Relaxed structures from a DFT study of an ordered alloy with Fe on 1 of 8 Ga sites in GaN (P63mc); wurtzite structure, neutral Ga7FeN8 cell of symmetry P3m1, in tension along [0001]

They can include metastable forms, forms that only their symmetry keeps from distorting, and reference structures, such as a clean host or a free molecule. Many lattices were held, and may come from another functional.

The crystal with its guest (Ga7FeN8, net moment 5 μB), relaxed in r2SCAN with the lattice free:
{"group": "P3m1", "cell": {"a": 6.387, "c": 5.196}, "sites": [["Fe", "1b", "1/3", "2/3", 0.0001], ["Ga", "1a", 0, 0, 0.4999], ["Ga", "3d", 0.333, 0.1665, 0.9997], ["Ga", "3d", 0.5004, 0.0007, 0.4998], ["N", "1a", 0, 0, 0.1233], ["N", "1b", "1/3", "2/3", 0.6211], ["N", "3d", 0.3331, 0.1666, 0.6233], ["N", "3d", 0.5013, 0.0025, 0.1237]]}

The crystal with its guest (Ga7FeN8, net moment 5 μB), relaxed in r2SCAN with its tensile strain held at 1% and its other strains free:
{"group": "P3m1", "cell": {"a": 6.373, "c": 5.248}, "sites": [["Fe", "1a", 0, 0, 0.0015], ["Ga", "1c", "2/3", "1/3", 0.5009], ["Ga", "3d", 0.167, 0.3341, 0.501], ["Ga", "3d", 0.5002, 0.0003, 0.0012], ["N", "1a", 0, 0, 0.3784], ["N", "1c", "2/3", "1/3", 0.8757], ["N", "3d", 0.1678, 0.3356, 0.8752], ["N", "3d", 0.5001, 0.0002, 0.3757]]}

The crystal with its guest (Ga7FeN8, net moment 5 μB), relaxed in r2SCAN with its tensile strain held at 2.5% and its other strains free:
{"group": "P3m1", "cell": {"a": 6.355, "c": 5.326}, "sites": [["Fe", "1a", 0, 0, 0.0037], ["Ga", "1c", "2/3", "1/3", 0.5018], ["Ga", "3d", 0.167, 0.334, 0.5022], ["Ga", "3d", 0.5002, 0.0004, 0.0022], ["N", "1a", 0, 0, 0.3778], ["N", "1c", "2/3", "1/3", 0.8744], ["N", "3d", 0.1676, 0.3353, 0.8739], ["N", "3d", 0.5001, 0.0002, 0.3745]]}

The crystal with its guest (Ga7FeN8, net moment 5 μB), relaxed in r2SCAN with its tensile strain held at 5% and its other strains free:
{"group": "P3m1", "cell": {"a": 6.328, "c": 5.456}, "sites": [["Fe", "1b", "1/3", "2/3", 0.9936], ["Ga", "1a", 0, 0, 0.4971], ["Ga", "3d", 0.3329, 0.1664, 0.9964], ["Ga", "3d", 0.5003, 0.0006, 0.4963], ["N", "1a", 0, 0, 0.1271], ["N", "1b", "1/3", "2/3", 0.623], ["N", "3d", 0.3332, 0.1666, 0.6271], ["N", "3d", 0.5007, 0.0014, 0.1279]]}

The crystal with its guest (Ga7FeN8, net moment 5 μB), relaxed in r2SCAN with its tensile strain held at 7.5% and its other strains free:
{"group": "P3m1", "cell": {"a": 6.308, "c": 5.586}, "sites": [["Fe", "1c", "2/3", "1/3", 0.9918], ["Ga", "1b", "1/3", "2/3", 0.4967], ["Ga", "3d", 0.1669, 0.3338, 0.996], ["Ga", "3d", 0.3329, 0.1664, 0.4957], ["N", "1b", "1/3", "2/3", 0.1274], ["N", "1c", "2/3", "1/3", 0.6229], ["N", "3d", 0.1667, 0.3334, 0.6279], ["N", "3d", 0.3325, 0.1662, 0.1289]]}

The crystal with its guest (Ga7FeN8, net moment 5 μB), relaxed in r2SCAN with its tensile strain held at 10% and its other strains free:
{"group": "P3m1", "cell": {"a": 6.293, "c": 5.715}, "sites": [["Fe", "1a", 0, 0, 0.0097], ["Ga", "1c", "2/3", "1/3", 0.5016], ["Ga", "3d", 0.1668, 0.3336, 0.5041], ["Ga", "3d", 0.5004, 0.0007, 0.0036], ["N", "1a", 0, 0, 0.3782], ["N", "1c", "2/3", "1/3", 0.8721], ["N", "3d", 0.0002, 0.5001, 0.3725], ["N", "3d", 0.1668, 0.3337, 0.8713]]}

The crystal with its guest (Ga7FeN8, net moment 5 μB), relaxed in r2SCAN with its tensile strain held at 12.5% and its other strains free:
{"group": "P3m1", "cell": {"a": 6.285, "c": 5.845}, "sites": [["Fe", "1b", "1/3", "2/3", 0.9901], ["Ga", "1a", 0, 0, 0.5006], ["Ga", "3d", 0.3326, 0.1663, 0.9985], ["Ga", "3d", 0.5001, 0.0002, 0.4973], ["N", "1a", 0, 0, 0.1259], ["N", "1b", "1/3", "2/3", 0.6202], ["N", "3d", 0.0004, 0.5002, 0.1274], ["N", "3d", 0.3337, 0.1668, 0.6259]]}

The crystal with its guest (Ga7FeN8, net moment 5 μB), relaxed in r2SCAN with its tensile strain held at 15% and its other strains free:
{"group": "P3m1", "cell": {"a": 6.291, "c": 5.975}, "sites": [["Fe", "1c", "2/3", "1/3", 0.9897], ["Ga", "1a", 0, 0, 0.5062], ["Ga", "3d", 0.0003, 0.5002, 0.5013], ["Ga", "3d", 0.1665, 0.333, 0.004], ["N", "1a", 0, 0, 0.1206], ["N", "1c", "2/3", "1/3", 0.6163], ["N", "3d", 0.1669, 0.3338, 0.6213], ["N", "3d", 0.5007, 0.0014, 0.1238]]}

The crystal with its guest (Ga7FeN8, net moment 5 μB), relaxed in r2SCAN with its tensile strain held at 17.5% and its other strains free:
{"group": "P3m1", "cell": {"a": 6.31, "c": 6.105}, "sites": [["Fe", "1c", "2/3", "1/3", 0.9892], ["Ga", "1a", 0, 0, 0.519], ["Ga", "3d", 0.1667, 0.3334, 0.0147], ["Ga", "3d", 0.5001, 0.0002, 0.5068], ["N", "1a", 0, 0, 0.1114], ["N", "1c", "2/3", "1/3", 0.6137], ["N", "3d", 0.1674, 0.3348, 0.612], ["N", "3d", 0.5015, 0.0029, 0.1167]]}

The crystal with its guest (Ga7FeN8, net moment 5 μB), relaxed in r2SCAN with its tensile strain held at 16.25% and its other strains free:
{"group": "P3m1", "cell": {"a": 6.298, "c": 6.04}, "sites": [["Fe", "1b", "1/3", "2/3", 0.9895], ["Ga", "1a", 0, 0, 0.5115], ["Ga", "3d", 0.3332, 0.1666, 0.0083], ["Ga", "3d", 0.5001, 0.0001, 0.5033], ["N", "1a", 0, 0, 0.1171], ["N", "1b", "1/3", "2/3", 0.6152], ["N", "3d", 0.0021, 0.5011, 0.1209], ["N", "3d", 0.3342, 0.1671, 0.6177]]}

The crystal with its guest (Ga7FeN8, net moment 5 μB), relaxed in r2SCAN with its tensile strain held at 15.62% and its other strains free:
{"group": "P3m1", "cell": {"a": 6.292, "c": 6.007}, "sites": [["Fe", "1b", "1/3", "2/3", 0.99], ["Ga", "1a", 0, 0, 0.5087], ["Ga", "3d", 0.3329, 0.1664, 0.0056], ["Ga", "3d", 0.5, 0.0001, 0.5017], ["N", "1a", 0, 0, 0.1198], ["N", "1b", "1/3", "2/3", 0.6163], ["N", "3d", 0.0016, 0.5008, 0.1224], ["N", "3d", 0.3342, 0.1671, 0.62]]}

The crystal with its guest (Ga7FeN8, net moment 5 μB), relaxed in r2SCAN with its tensile strain held at 13.94% and its other strains free:
{"group": "P3m1", "cell": {"a": 6.286, "c": 5.92}, "sites": [["Fe", "1a", 0, 0, 0.0105], ["Ga", "1c", "2/3", "1/3", 0.4955], ["Ga", "3d", 0.1668, 0.3335, 0.5011], ["Ga", "3d", 0.5003, 0.0005, 0.9988], ["N", "1a", 0, 0, 0.3812], ["N", "1c", "2/3", "1/3", 0.8769], ["N", "3d", 0.0006, 0.5003, 0.3763], ["N", "3d", 0.1662, 0.3324, 0.8744]]}

The crystal with its guest (Ga7FeN8, net moment 5 μB), relaxed in PBEsol with the lattice free:
{"group": "P3m1", "cell": {"a": 6.377, "c": 5.192}, "sites": [["Fe", "1c", "2/3", "1/3", 0.9994], ["Ga", "1a", 0, 0, 0.4999], ["Ga", "3d", 0.0004, 0.5002, 0.4998], ["Ga", "3d", 0.1665, 0.3329, 0.9996], ["N", "1a", 0, 0, 0.1235], ["N", "1c", "2/3", "1/3", 0.6231], ["N", "3d", 0.0012, 0.5006, 0.1234], ["N", "3d", 0.1666, 0.3332, 0.6232]]}

The crystal with its guest (Ga7FeN8, net moment 5 μB), relaxed in PBEsol with its tensile strain held at 1% and its other strains free:
{"group": "P3m1", "cell": {"a": 6.363, "c": 5.244}, "sites": [["Fe", "1b", "1/3", "2/3", 0.9977], ["Ga", "1a", 0, 0, 0.499], ["Ga", "3d", 0.3329, 0.1664, 0.9986], ["Ga", "3d", 0.5002, 0.0004, 0.4989], ["N", "1a", 0, 0, 0.1245], ["N", "1b", "1/3", "2/3", 0.6237], ["N", "3d", 0.3332, 0.1666, 0.6243], ["N", "3d", 0.5005, 0.0009, 0.1246]]}

The crystal with its guest (Ga7FeN8, net moment 5 μB), relaxed in PBEsol with its tensile strain held at 2.5% and its other strains free:
{"group": "P3m1", "cell": {"a": 6.343, "c": 5.322}, "sites": [["Fe", "1b", "1/3", "2/3", 0.9957], ["Ga", "1a", 0, 0, 0.4979], ["Ga", "3d", 0.3328, 0.1664, 0.9973], ["Ga", "3d", 0.5001, 0.0003, 0.4977], ["N", "1a", 0, 0, 0.1259], ["N", "1b", "1/3", "2/3", 0.6246], ["N", "3d", 0.3332, 0.1666, 0.6255], ["N", "3d", 0.5003, 0.0007, 0.1261]]}

The crystal with its guest (Ga7FeN8, net moment 5 μB), relaxed in PBEsol with its tensile strain held at 5% and its other strains free:
{"group": "P3m1", "cell": {"a": 6.315, "c": 5.452}, "sites": [["Fe", "1a", 0, 0, 0.0076], ["Ga", "1c", "2/3", "1/3", 0.5033], ["Ga", "3d", 0.1669, 0.3338, 0.5037], ["Ga", "3d", 0.5003, 0.0006, 0.0039], ["N", "1a", 0, 0, 0.375], ["N", "1c", "2/3", "1/3", 0.8725], ["N", "3d", 0.1666, 0.3332, 0.8722], ["N", "3d", 0.5001, 0.0002, 0.3727]]}

The crystal with its guest (Ga7FeN8, net moment 5 μB), relaxed in PBEsol with its tensile strain held at 7.5% and its other strains free:
{"group": "P3m1", "cell": {"a": 6.292, "c": 5.582}, "sites": [["Fe", "1c", "2/3", "1/3", 0.9899], ["Ga", "1a", 0, 0, 0.4963], ["Ga", "3d", 0.0003, 0.5002, 0.4954], ["Ga", "3d", 0.1663, 0.3326, 0.9954], ["N", "1a", 0, 0, 0.1285], ["N", "1c", "2/3", "1/3", 0.6249], ["N", "3d", 0.1666, 0.3333, 0.6284], ["N", "3d", 0.5004, 0.0007, 0.129]]}

The crystal with its guest (Ga7FeN8, net moment 5 μB), relaxed in PBEsol with its tensile strain held at 10% and its other strains free:
{"group": "P3m1", "cell": {"a": 6.277, "c": 5.711}, "sites": [["Fe", "1c", "2/3", "1/3", 0.9889], ["Ga", "1b", "1/3", "2/3", 0.4969], ["Ga", "3d", 0.1671, 0.3341, 0.9953], ["Ga", "3d", 0.3332, 0.1666, 0.4954], ["N", "1b", "1/3", "2/3", 0.1285], ["N", "1c", "2/3", "1/3", 0.6248], ["N", "3d", 0.1667, 0.3333, 0.6283], ["N", "3d", 0.3347, 0.1674, 0.1293]]}

The crystal with its guest (Ga7FeN8, net moment 5 μB), relaxed in PBEsol with its tensile strain held at 12.5% and its other strains free:
{"group": "P3m1", "cell": {"a": 6.27, "c": 5.841}, "sites": [["Fe", "1b", "1/3", "2/3", 0.0117], ["Ga", "1a", 0, 0, 0.5009], ["Ga", "3d", 0.3325, 0.1663, 0.0032], ["Ga", "3d", 0.5, 0, 0.5032], ["N", "1a", 0, 0, 0.873], ["N", "1b", "1/3", "2/3", 0.377], ["N", "3d", 0.0021, 0.5011, 0.8717], ["N", "3d", 0.3335, 0.1667, 0.373]]}

The crystal with its guest (Ga7FeN8, net moment 5 μB), relaxed in PBEsol with its tensile strain held at 17.5% and its other strains free:
{"group": "P3m1", "cell": {"a": 6.295, "c": 6.101}, "sites": [["Fe", "1a", 0, 0, 0.0093], ["Ga", "1c", "2/3", "1/3", 0.487], ["Ga", "3d", 0, 0.5, 0.99], ["Ga", "3d", 0.1665, 0.3331, 0.4933], ["N", "1a", 0, 0, 0.3844], ["N", "1c", "2/3", "1/3", 0.8865], ["N", "3d", 0.0007, 0.5004, 0.3842], ["N", "3d", 0.1646, 0.3292, 0.8821]]}

The crystal with its guest (Ga7FeN8, net moment 5 μB), relaxed in PBEsol with its tensile strain held at 16.25% and its other strains free:
{"group": "P3m1", "cell": {"a": 6.28, "c": 6.036}, "sites": [["Fe", "1b", "1/3", "2/3", 0.9902], ["Ga", "1a", 0, 0, 0.5074], ["Ga", "3d", 0.0002, 0.5001, 0.5021], ["Ga", "3d", 0.3327, 0.1664, 0.0041], ["N", "1a", 0, 0, 0.1199], ["N", "1b", "1/3", "2/3", 0.6185], ["N", "3d", 0.0034, 0.5017, 0.1222], ["N", "3d", 0.334, 0.167, 0.6209]]}

The crystal with its guest (Ga7FeN8, net moment 5 μB), relaxed in PBEsol with its tensile strain held at 15% and its other strains free:
{"group": "P3m1", "cell": {"a": 6.272, "c": 5.971}, "sites": [["Fe", "1b", "1/3", "2/3", 0.9882], ["Ga", "1a", 0, 0, 0.5049], ["Ga", "3d", 0, 0.5, 0.4999], ["Ga", "3d", 0.3326, 0.1663, 0.0012], ["N", "1a", 0, 0, 0.1229], ["N", "1b", "1/3", "2/3", 0.6204], ["N", "3d", 0.0031, 0.5015, 0.1247], ["N", "3d", 0.3339, 0.167, 0.6233]]}

The crystal with its guest (Ga7FeN8, net moment 5 μB), relaxed in RPBE with the lattice free:
{"group": "P3m1", "cell": {"a": 6.499, "c": 5.288}, "sites": [["Fe", "1a", 0, 0, 0.0004], ["Ga", "1c", "2/3", "1/3", 0.5], ["Ga", "3d", 0.1669, 0.3338, 0.5001], ["Ga", "3d", 0.5001, 0.0003, 0.0002], ["N", "1a", 0, 0, 0.3777], ["N", "1c", "2/3", "1/3", 0.8767], ["N", "3d", 0.1674, 0.3348, 0.8766], ["N", "3d", 0.5001, 0.0002, 0.3768]]}

The crystal with its guest (Ga7FeN8, net moment 5 μB), relaxed in RPBE with its tensile strain held at 1% and its other strains free:
{"group": "P3m1", "cell": {"a": 6.486, "c": 5.341}, "sites": [["Fe", "1c", "2/3", "1/3", 0.9981], ["Ga", "1b", "1/3", "2/3", 0.4993], ["Ga", "3d", 0.1668, 0.3337, 0.999], ["Ga", "3d", 0.3328, 0.1664, 0.4991], ["N", "1b", "1/3", "2/3", 0.1242], ["N", "1c", "2/3", "1/3", 0.6227], ["N", "3d", 0.1668, 0.3335, 0.6241], ["N", "3d", 0.3321, 0.1661, 0.1243]]}

The crystal with its guest (Ga7FeN8, net moment 5 μB), relaxed in RPBE with its tensile strain held at 2.5% and its other strains free:
{"group": "P3m1", "cell": {"a": 6.469, "c": 5.42}, "sites": [["Fe", "1b", "1/3", "2/3", 0.9963], ["Ga", "1a", 0, 0, 0.4985], ["Ga", "3d", 0.3329, 0.1665, 0.998], ["Ga", "3d", 0.5002, 0.0005, 0.4981], ["N", "1a", 0, 0, 0.1254], ["N", "1b", "1/3", "2/3", 0.6233], ["N", "3d", 0.3332, 0.1666, 0.6252], ["N", "3d", 0.5005, 0.001, 0.1256]]}

The crystal with its guest (Ga7FeN8, net moment 5 μB), relaxed in RPBE with its tensile strain held at 5% and its other strains free:
{"group": "P3m1", "cell": {"a": 6.447, "c": 5.552}, "sites": [["Fe", "1a", 0, 0, 0.0064], ["Ga", "1c", "2/3", "1/3", 0.5024], ["Ga", "3d", 0.1668, 0.3337, 0.5028], ["Ga", "3d", 0.5002, 0.0004, 0.003], ["N", "1a", 0, 0, 0.3763], ["N", "1c", "2/3", "1/3", 0.8736], ["N", "3d", 0.1669, 0.3337, 0.8729], ["N", "3d", 0.5001, 0.0002, 0.3737]]}

The crystal with its guest (Ga7FeN8, net moment 5 μB), relaxed in RPBE with its tensile strain held at 7.5% and its other strains free:
{"group": "P3m1", "cell": {"a": 6.428, "c": 5.684}, "sites": [["Fe", "1b", "1/3", "2/3", 0.9919], ["Ga", "1a", 0, 0, 0.4986], ["Ga", "3d", 0.3326, 0.1663, 0.9971], ["Ga", "3d", 0.5001, 0.0003, 0.4967], ["N", "1a", 0, 0, 0.1273], ["N", "1b", "1/3", "2/3", 0.623], ["N", "3d", 0.0002, 0.5001, 0.1273], ["N", "3d", 0.3334, 0.1667, 0.6267]]}

The crystal with its guest (Ga7FeN8, net moment 5 μB), relaxed in RPBE with its tensile strain held at 10% and its other strains free:
{"group": "P3m1", "cell": {"a": 6.415, "c": 5.817}, "sites": [["Fe", "1c", "2/3", "1/3", 0.9913], ["Ga", "1a", 0, 0, 0.4996], ["Ga", "3d", 0.0001, 0.5001, 0.4975], ["Ga", "3d", 0.1663, 0.3327, 0.9979], ["N", "1a", 0, 0, 0.126], ["N", "1c", "2/3", "1/3", 0.6221], ["N", "3d", 0.1667, 0.3334, 0.6259], ["N", "3d", 0.5004, 0.0009, 0.127]]}

The crystal with its guest (Ga7FeN8, net moment 5 μB), relaxed in RPBE with its tensile strain held at 15% and its other strains free:
{"group": "P3m1", "cell": {"a": 6.424, "c": 6.081}, "sites": [["Fe", "1b", "1/3", "2/3", 0.0071], ["Ga", "1a", 0, 0, 0.4886], ["Ga", "3d", 0.3329, 0.1665, 0.992], ["Ga", "3d", 0.5, 0, 0.4951], ["N", "1a", 0, 0, 0.8833], ["N", "1b", "1/3", "2/3", 0.3852], ["N", "3d", 0.0025, 0.5013, 0.881], ["N", "3d", 0.334, 0.167, 0.3825]]}

The crystal with its guest (Ga7FeN8, net moment 5 μB), relaxed in RPBE with its tensile strain held at 13.75% and its other strains free:
{"group": "P3m1", "cell": {"a": 6.415, "c": 6.015}, "sites": [["Fe", "1b", "1/3", "2/3", 0.9921], ["Ga", "1a", 0, 0, 0.5066], ["Ga", "3d", 0.3328, 0.1664, 0.0035], ["Ga", "3d", 0.5, 0.0001, 0.5019], ["N", "1a", 0, 0, 0.1208], ["N", "1b", "1/3", "2/3", 0.6172], ["N", "3d", 0.002, 0.501, 0.1226], ["N", "3d", 0.3338, 0.1669, 0.6211]]}

The crystal with its guest (Ga7FeN8, net moment 5 μB), relaxed in RPBE with its tensile strain held at 12.5% and its other strains free:
{"group": "P3m1", "cell": {"a": 6.413, "c": 5.949}, "sites": [["Fe", "1c", "2/3", "1/3", 0.991], ["Ga", "1b", "1/3", "2/3", 0.5042], ["Ga", "3d", 0.167, 0.3339, 0.0013], ["Ga", "3d", 0.3333, 0.1666, 0.5001], ["N", "1b", "1/3", "2/3", 0.1226], ["N", "1c", "2/3", "1/3", 0.6197], ["N", "3d", 0.1665, 0.333, 0.6231], ["N", "3d", 0.3351, 0.1675, 0.1243]]}

The crystal with its guest (Ga7FeN8, net moment 5 μB), relaxed in RPBE with its tensile strain held at 14.37% and its other strains free:
{"group": "P3m1", "cell": {"a": 6.417, "c": 6.048}, "sites": [["Fe", "1b", "1/3", "2/3", 0.0071], ["Ga", "1a", 0, 0, 0.4917], ["Ga", "3d", 0.3328, 0.1664, 0.9946], ["Ga", "3d", 0.5, 0, 0.4969], ["N", "1a", 0, 0, 0.8808], ["N", "1b", "1/3", "2/3", 0.384], ["N", "3d", 0.0022, 0.5011, 0.879], ["N", "3d", 0.3339, 0.1669, 0.3803]]}

The crystal with its guest (Ga7FeN8, net moment 5 μB), relaxed in RPBE with its tensile strain held at 13.14% and its other strains free:
{"group": "P3m1", "cell": {"a": 6.413, "c": 5.983}, "sites": [["Fe", "1a", 0, 0, 0.009], ["Ga", "1c", "2/3", "1/3", 0.4943], ["Ga", "3d", 0.1667, 0.3334, 0.4991], ["Ga", "3d", 0.5003, 0.0006, 0.9975], ["N", "1a", 0, 0, 0.3811], ["N", "1c", "2/3", "1/3", 0.8785], ["N", "3d", 0.0004, 0.5002, 0.3779], ["N", "3d", 0.1657, 0.3314, 0.8765]]}
